Relaxed structures: amorphous C90B5N5 at 3.092 g/cm³

A learned potential made each cell by melting and quenching, and DFT then relaxed it at 0 K.

A cell of the glass, at a fixed density (5 B, 90 C and 5 N atoms), relaxed in r2SCAN+rVV10:
100
Lattice="8.6498 0 0 0 8.6498 0 0 0 8.6498" pbc="T T T"
N 5.255 2.841 0.084
C 8.056 6.142 0.087
C 3.935 0.132 0.299
C 1.722 0.768 0.356
C 4.061 4.944 0.425
C 0.722 1.85 0.474
C 5.401 4.37 0.526
C 5.411 0.387 0.579
C 8.053 1.093 0.563
C 1.879 7.112 0.65
C 3.097 1.057 0.755
C 5.616 1.832 1.061
C 7.106 2.052 1.347
C 7.404 3.598 1.324
C 3.09 5.116 1.345
C 7.773 6.985 1.27
C 1.296 8.349 1.306
C 8.389 8.461 1.407
C 1.058 2.845 1.534
C 2.478 6.307 1.615
N 6.335 6.866 1.554
B 5.568 8.027 1.747
C 3.278 1.889 1.925
C 2.342 3.012 1.904
C 0.08 3.829 1.874
C 6.144 4.355 1.875
C 4.769 2.144 2.287
C 0.467 4.99 2.449
C 2.841 4.257 2.466
C 6.522 5.808 2.518
C 8.21 6.113 2.581
C 1.796 0.019 2.676
C 7.996 0.379 2.73
C 7.365 1.561 2.7
C 5.214 3.567 2.816
C 2.545 1.109 3.024
C 2.4 6.403 3.119
N 4.045 4.268 3.203
C 1.77 4.992 3.24
C 5.158 8.458 3.211
C 5.127 1.283 3.475
C 1.493 7.575 3.603
C 6.49 1.909 3.831
C 6.16 6.343 3.839
C 0.061 6.931 3.785
C 7.827 8.112 3.807
C 3.674 6.478 3.928
C 6.366 7.808 3.912
C 5.932 3.271 4.15
C 4.252 7.711 4.166
C 2.739 1.659 4.411
C 1.471 4.192 4.465
C 3.72 4.059 4.553
C 4.288 1.679 4.715
C 2.489 3.229 4.84
C 6.813 4.211 4.789
C 7.081 1.371 5.019
C 6.366 5.599 5.042
C 1.78 8.021 4.979
C 7.068 8.564 5.027
C 4.732 3.091 5.076
C 0.391 4.621 5.143
C 3.713 5.564 5.109
C 0.201 6.116 5.191
C 2.126 0.666 5.334
C 7.939 3.698 5.346
C 4.56 8.09 5.488
C 7.865 2.252 5.732
C 4.708 0.756 5.79
C 5.063 5.727 5.837
C 1.411 6.903 5.86
B 7.499 6.289 6.026
C 2.673 6.082 6.182
C 7.248 7.798 6.22
B 2.743 3.399 6.453
C 4.574 3.387 6.53
C 4.894 7.09 6.503
C 2.105 1.031 6.686
C 5.251 1.157 7.014
C 8.23 1.878 7.021
C 5.016 4.764 6.959
N 2.005 2.325 7.108
C 2.511 4.85 7.086
N 8.252 8.357 7.068
C 6.153 7.532 7.224
B 0.866 7.592 7.222
C 3.616 6.777 7.255
C 5.055 2.455 7.466
C 1.911 0.041 7.693
C 6.941 6.213 7.67
C 7.599 0.772 7.833
C 0.701 2.585 7.762
C 1.292 5.026 7.844
C 3.823 5.318 7.752
C 6.079 0.266 7.874
C 0.379 4.031 7.921
C 6.19 4.91 7.948
C 3.069 7.794 8.191
C 0.854 6.383 8.318
B 7.7 4.46 8.599

A cell of the glass, at a fixed density (5 B, 90 C and 5 N atoms), relaxed in r2SCAN+rVV10:
100
Lattice="8.6498 0 0 0 8.6498 0 0 0 8.6498" pbc="T T T"
C 4.835 6.718 0.188
C 5.352 1.772 0.26
C 0.908 3.551 0.312
C 2.125 2.688 0.358
C 6.861 1.753 0.562
B 3.136 3.939 0.593
C 2.693 8.261 0.609
C 3.523 7.075 0.68
C 8.267 7.82 0.826
C 7.059 3.228 0.99
C 0.285 6.432 1.063
C 5.651 5.919 1.189
C 6.822 7.996 1.207
C 8.583 3.369 1.455
C 2.917 6.18 1.468
C 0.429 0.081 1.643
C 1.766 8.233 1.579
C 6.925 0.783 1.727
C 2.449 2.221 1.743
C 5.041 2.127 1.791
C 3.416 4.861 1.894
C 1.673 6.808 1.933
C 5.87 3.466 2.075
C 4.985 4.874 2.076
C 6.356 6.903 2.138
C 8.35 5.596 2.2
C 8.301 0.971 2.256
C 3.676 2.082 2.265
N 5.814 1.131 2.501
C 0.088 2.275 2.62
C 0.223 4.311 2.646
C 7.222 5.908 2.782
C 1.534 2.426 2.929
C 5.227 0.134 3.195
C 5.517 7.495 3.166
C 2.816 4.711 3.335
N 1.418 6.691 3.321
C 1.554 3.912 3.359
C 6.579 3.495 3.513
C 8.038 3.249 3.575
C 5.092 5.249 3.598
C 3.603 1.823 3.699
C 6.551 5.007 3.809
C 4.093 0.504 3.911
C 0.888 7.787 4.028
C 2.15 1.711 4.101
C 2.336 5.961 4.097
C 4.936 6.628 4.18
C 4.045 4.425 4.282
C 3.162 8.273 4.276
C 1.844 0.199 4.525
N 5.864 2.777 4.624
B 4.386 2.929 4.648
C 3.469 6.93 4.638
C 8.483 7.408 4.825
B 1.268 3.784 4.963
C 8.414 3.305 5.098
C 7.679 1.029 5.29
B 6.257 1.559 5.27
C 7.04 5.407 5.258
C 8.432 6.08 5.271
C 7.577 8.324 5.302
C 2.13 2.542 5.381
B 1.307 5.497 5.362
C 5.819 6.504 5.551
C 4.037 4.82 5.704
C 8.604 1.987 5.916
C 7.395 4.085 5.901
C 5.494 0.471 6.025
C 3.48 2.775 5.983
C 1.771 0.268 6.064
C 6.381 7.851 6.061
C 3.34 6.898 6.248
C 1.466 1.706 6.385
C 4.739 5.915 6.406
C 3.273 4.113 6.71
C 2.086 6.176 6.655
C 3.128 8.385 6.8
C 1.916 4.739 6.87
C 4.385 0.589 6.978
C 3.805 1.95 7.144
C 7.895 2.224 7.18
C 7.307 3.532 7.196
C 0.983 6.807 7.283
C 0.926 8.234 7.325
C 6.964 7.59 7.527
C 2.302 1.719 7.791
C 4.966 5.534 7.841
N 7.379 6.181 7.822
C 2.3 0.18 8.012
C 4.733 2.754 7.983
C 4.102 4.185 8.028
C 0.91 4.564 8.017
C 8.199 8.493 8.002
C 7.748 1.296 8.132
C 0.195 5.921 8.209
N 4.998 0.445 8.387
C 6.84 4.005 8.411
C 6.383 5.363 8.501
C 5.85 7.919 8.601

A cell of the glass, at a fixed density (5 B, 90 C and 5 N atoms), relaxed in r2SCAN+rVV10:
100
Lattice="8.6498 0 0 0 8.6498 0 0 0 8.6498" pbc="T T T"
C 3.04 6.225 0.101
C 4.368 2.757 0.235
C 4.222 8.645 0.157
C 4.496 4.228 0.286
C 2.919 0.917 0.357
N 1.894 3.327 0.431
C 8.305 7.491 0.49
C 0.161 5.999 0.625
C 0.927 8.314 0.749
C 8.572 1.871 0.875
B 5.911 6.569 0.973
C 6.466 0.481 1.124
B 0.731 2.994 1.355
C 6.592 2.989 1.393
C 7.066 7.714 1.386
C 7.363 1.608 1.623
C 5.116 2.423 1.602
B 3.387 5.983 1.636
C 4.509 4.708 1.709
C 4.249 8.494 1.705
C 2.899 0.603 1.862
C 5.934 5.365 1.994
N 4.471 7.06 2.036
C 1.6 8.532 1.965
C 5.331 0.848 2.081
C 0.482 5.631 2.078
C 8.613 4.181 2.227
C 7.006 4.172 2.339
C 2 5.769 2.451
C 4.483 3.456 2.613
C 7.494 7.532 2.844
N 8.246 6.318 3.031
C 3.07 1.449 3.111
C 5.367 6.394 3.096
C 1.015 8.64 3.132
C 7.428 1.279 3.152
C 0.478 3.203 3.169
C 8.276 0.022 3.458
C 5.976 0.715 3.467
C 3.434 2.761 3.557
C 6.217 7.545 3.7
C 6.819 3.784 3.816
C 2.183 5.552 3.759
C 7.861 2.552 3.9
C 5.277 3.813 3.911
B 1.787 2.829 3.958
C 3.174 0.449 4.104
C 4.876 5.37 4.222
C 1.934 8.491 4.192
C 8.324 5.898 4.408
C 3.426 5.49 4.503
C 1.083 5.525 4.71
C 5.334 1.352 4.767
C 4.54 2.783 4.804
C 7.224 4.866 4.841
C 4.183 0.443 4.965
B 8.449 8.326 4.999
C 1.26 2.213 5.244
C 6.409 7.128 5.202
N 1.347 8.003 5.216
C 8.36 2.184 5.329
C 5.89 5.68 5.369
C 7.883 6.984 5.386
C 3.052 5.356 5.787
C 7.867 0.85 5.853
C 1.637 5.504 5.945
C 6.305 0.936 5.971
C 4.372 8.214 6.005
C 7.636 4.38 6.151
C 5.847 8.147 6.199
C 1.883 1.681 6.421
C 4.065 3.144 6.389
C 7.815 3.091 6.365
C 1.902 7.784 6.518
C 3.937 4.78 6.742
C 3.402 7.65 6.73
C 8.315 6.649 6.804
C 5.372 5.346 6.95
C 2.907 2.365 6.997
C 1.174 6.431 6.992
C 1.324 0.439 7.141
C 8.452 0.501 7.23
C 7.823 5.325 7.222
C 6.065 1.66 7.352
C 5.095 2.779 7.488
C 6.256 7.845 7.59
C 7.405 2.543 7.663
C 7.817 7.779 7.709
C 5.684 4.134 7.945
C 5.39 6.645 8.026
N 8.418 1.683 8.136
C 3.424 4.859 8.126
C 3.92 7.278 8.082
C 5.769 0.44 8.371
C 1.479 5.877 8.423
C 1.714 0.28 8.497
C 2.99 2.322 8.537
C 2.055 4.461 8.451
C 7.863 4.988 8.518
C 6.969 3.68 8.635

A cell of the glass, at a fixed density (5 B, 90 C and 5 N atoms), relaxed in r2SCAN+rVV10:
100
Lattice="8.6498 0 0 0 8.6498 0 0 0 8.6498" pbc="T T T"
C 4.323 0.172 0.021
C 2.487 2.717 0.024
C 1.868 1.332 0.245
C 5.904 3.477 0.424
C 1.827 7.671 0.4
C 4.628 1.521 0.524
C 5.892 1.982 0.532
C 1.408 3.88 0.487
C 5.513 7.916 0.516
C 0.007 3.099 0.612
C 7.447 4.066 0.619
C 7.052 8.428 0.569
C 7.159 1.256 0.663
C 3.613 2.591 0.945
C 3.793 5.191 0.914
B 4.885 6.237 1.115
C 4.544 3.795 1.189
C 7.689 6.312 1.319
C 1.558 1.403 1.821
C 7.651 7.582 1.765
C 1.673 4.47 1.933
C 7.649 4.969 1.918
N 4.973 7.486 1.87
C 1.867 7.64 1.87
N 0.223 2.332 2.027
C 2.898 5.363 2.144
B 7.526 1.612 2.223
C 2.807 2.246 2.274
C 2.404 6.678 2.631
C 1.592 0.171 2.665
C 4.623 3.568 2.686
C 0.311 4.748 2.681
C 1.977 3.379 2.913
B 4.719 8.316 3.022
C 7.824 7.968 3.129
C 4.017 2.197 3.249
C 0.538 3.24 3.233
C 6.712 4.787 3.177
N 7.72 0.592 3.343
C 6.488 2.214 3.28
C 3.749 4.657 3.269
C 5.198 1.212 3.415
C 5.906 3.578 3.411
C 5.848 5.863 3.822
C 2.736 3.913 4.026
C 0.041 5.633 3.99
C 1.676 8.509 4.009
C 2.124 7.061 4.072
C 7.89 6.973 4.226
C 6.401 6.983 4.293
C 4.587 5.25 4.37
N 4.269 7.875 4.413
C 7.188 1.364 4.487
C 3.485 2.706 4.555
B 7.728 4.504 4.586
C 1.272 5.967 4.737
C 0.064 3.258 4.818
C 5.455 4.04 4.816
C 5.763 0.889 4.882
C 2.163 4.814 5.058
C 3.244 7.142 5.096
C 5.534 8.027 5.052
C 1.896 0.522 5.374
C 2.768 1.777 5.432
C 4.587 3.13 5.497
C 3.528 5.667 5.487
C 8.232 1.927 5.618
N 6.62 4.481 5.561
C 8.218 7.241 5.677
C 1.149 3.881 5.833
C 5.168 1.82 5.981
C 0.719 6.389 6.111
C 2.617 8.02 6.231
C 0.93 1.373 6.332
C 1.86 2.651 6.312
C 5.907 7.355 6.296
C 3.719 1.494 6.628
C 7.309 7.655 6.615
C 7.485 2.113 6.933
C 6.153 2.328 6.934
C 4.198 3.768 6.888
C 6.441 4.744 6.931
C 3.987 5.303 6.898
C 0.531 4.96 6.965
C 1.548 7.238 7.005
B 5.402 6.077 7.121
C 3.466 0.193 7.276
C 3.033 2.794 7.288
C 5.611 3.577 7.568
C 7.691 4.972 7.832
C 0.723 0.981 7.875
C 7.813 7.667 8.046
C 0.649 8.101 8.036
C 1.553 5.028 8.122
C 3.087 5.453 8.121
C 2.06 6.471 8.22
C 8.203 1.903 8.297
C 7.399 6.307 8.547
C 2.802 0.142 8.649
C 5.815 6.497 8.597

A cell of the glass, at a fixed density (5 B, 90 C and 5 N atoms), relaxed in r2SCAN+rVV10:
100
Lattice="8.6498 0 0 0 8.6498 0 0 0 8.6498" pbc="T T T"
C 3.498 6.083 0.292
C 7.12 6.667 0.447
C 5.722 3.716 0.544
C 4.647 7.019 0.527
C 5.738 1.406 0.647
C 3.112 3.67 0.628
C 3.106 0.839 0.677
C 1.029 8.586 0.681
C 8.057 2.363 0.811
C 5.828 6.024 0.83
C 0.34 4.919 0.909
C 7.307 8.082 0.967
C 0.558 3.315 1.141
C 3.176 5.114 1.177
C 1.847 0.846 1.312
C 4.404 0.978 1.333
C 8.314 6.12 1.369
C 0.075 7.838 1.443
B 6.907 1.968 1.656
B 4.829 8.116 1.707
C 5.368 3.821 1.943
C 6.368 8.16 2.05
C 4.017 3.177 2.268
C 5.652 5.402 2.282
N 1.137 2.893 2.415
C 1.548 1.482 2.588
C 4.145 1.725 2.677
C 6.603 3.361 2.692
C 3.283 5.414 2.672
N 1.874 7.447 2.76
C 8.1 5.796 2.861
C 0.474 7.986 2.907
C 6.952 4.863 3.041
C 4.299 7.746 3.112
C 4.485 6.232 3.168
C 2.847 1.196 3.333
C 6.686 2.026 3.258
C 2.028 6.104 3.286
C 6.65 8.004 3.349
C 3.72 4.123 3.368
C 0.563 0.725 3.519
B 1.123 3.687 3.537
C 0.747 5.223 3.499
C 2.906 8.229 3.482
C 5.276 1.464 3.748
B 7.976 7.226 3.735
C 7.882 1.394 3.968
C 5.368 8.506 3.96
C 5.073 4.46 4.469
C 6.573 4.728 4.514
C 3.13 3.93 4.724
C 4.523 5.808 4.662
C 2.454 1.646 4.752
C 1.889 3.073 4.817
C 2.115 6.399 4.826
C 1.373 0.561 4.925
C 0.704 5.689 4.956
C 2.47 7.962 4.952
C 4.938 2.019 5.207
C 6.8 5.999 5.248
C 8.18 6.608 5.236
C 7.695 1.271 5.291
N 7.154 3.706 5.34
C 3.164 5.438 5.288
C 4.474 3.491 5.41
C 5.462 6.662 5.438
C 5.157 8.107 5.375
C 3.608 1.378 5.73
C 3.725 8.493 5.826
C 0.261 0.702 6.026
C 6.321 1.491 6.02
C 1.321 3.478 6.119
C 0.835 4.768 6.097
N 6.086 0.109 6.252
C 6.751 3.683 6.554
C 6.185 6.009 6.591
C 3.467 5.221 6.718
C 8.452 6.852 6.79
C 4.41 4.069 6.852
C 0.48 8.12 6.89
B 3.07 1.934 7.196
C 5.834 4.723 7.16
C 0.575 5.534 7.208
C 6.629 2.388 7.26
C 1.549 2.629 7.33
C 3.767 8.268 7.279
C 0.523 1.466 7.358
C 7.059 6.876 7.517
C 6.249 8.188 7.523
N 3.101 6.021 7.63
C 1.222 0.131 7.908
C 4.041 3.025 7.934
C 2.841 0.454 7.965
C 4.862 7.795 7.972
C 7.798 1.71 8.108
C 5.495 2.549 8.361
C 0.921 4.837 8.362
C 6.826 0.472 8.586
C 1.603 3.482 8.605
C 5.883 4.85 8.599

A cell of the glass, at a fixed density (5 B, 90 C and 5 N atoms), relaxed in r2SCAN+rVV10:
100
Lattice="8.6498 0 0 0 8.6498 0 0 0 8.6498" pbc="T T T"
C 0.95 0.175 0.514
C 4.006 6.151 0.568
C 3.776 1.691 0.728
C 0.896 1.6 0.843
C 3.727 4.723 0.802
C 2.335 2.401 0.908
C 5.168 3.938 1.108
C 0.677 6.482 1.116
C 7.256 7.742 1.083
N 6.204 0.061 1.299
N 3.716 0.373 1.345
B 4.885 8.208 1.344
C 0.287 4.267 1.401
C 7.455 4.985 1.409
C 4.902 2.388 1.506
N 4.767 6.77 1.457
C 6.289 1.467 1.562
C 1.214 7.81 1.583
C 7.868 6.445 1.733
C 1.262 5.326 1.805
C 2.717 4.756 1.964
C 0.193 1.952 2.166
C 7.331 2.112 2.202
C 6.276 4.425 2.249
C 2.251 3.297 2.253
C 0.724 3.311 2.411
C 2.133 7.734 2.844
B 3.361 0.16 2.886
C 4.61 2.296 2.946
C 0.712 8.318 2.889
B 4.767 6.403 2.994
C 6.835 3.216 3.114
C 0.639 1.06 3.189
C 0.924 5.503 3.27
C 3.333 5.495 3.26
C 8.244 6.276 3.283
C 5.874 5.299 3.511
N 4.819 8.057 3.488
C 3.498 1.626 3.687
C 2.769 2.98 3.703
C 2.122 6.365 3.663
C 0.545 3.936 3.758
C 8.475 7.64 3.845
C 5.596 2.801 3.875
C 5.803 0.131 4.028
C 7.308 5.475 4.119
C 7.741 3.974 4.168
C 3.636 4.388 4.329
C 0.94 1.493 4.416
C 7.172 8.329 4.375
C 5.185 4.196 4.462
C 1.394 2.894 4.554
C 5.491 1.544 4.789
C 4.009 1.418 5.149
C 1.97 6.841 5.125
C 0.723 7.723 5.145
C 1.088 0.552 5.474
C 3.289 7.412 5.521
C 7.388 3.73 5.712
C 7.332 8.304 5.717
C 3.387 5.007 5.76
C 7.644 5.982 5.789
C 3.939 0.048 5.887
N 1.396 3.217 5.919
C 5.937 4.365 5.875
C 4.044 6.347 5.853
C 1.034 4.544 6.01
C 6.145 1.648 6.121
C 2.021 5.556 6.101
C 8.356 7.304 6.144
C 6.257 5.821 6.175
C 7.361 2.417 6.319
C 8.303 4.761 6.355
C 5.278 6.707 6.406
B 3.561 2.443 6.459
C 6.44 0.297 6.673
C 1.457 0.93 6.737
C 5.202 8.14 6.704
C 1.998 2.353 6.938
C 3.782 4.044 6.879
C 5.18 2.297 7.116
C 5.271 3.808 7.146
C 4.029 0.148 7.416
C 7.877 1.897 7.527
C 0.321 7.398 7.535
C 7.38 0.632 7.769
C 2.161 5.723 7.755
C 1.521 8.482 7.752
C 4.275 1.524 7.899
C 8.399 4.882 7.879
C 2.925 8.027 7.98
C 2.932 4.385 8.117
C 0.707 6.119 8.23
C 1.979 3.257 8.314
C 3.12 6.703 8.297
C 5.912 4.214 8.445
C 0.051 2.384 8.52
C 0.496 3.744 8.621
C 7.104 4.801 8.642
B 8.114 8.273 8.614
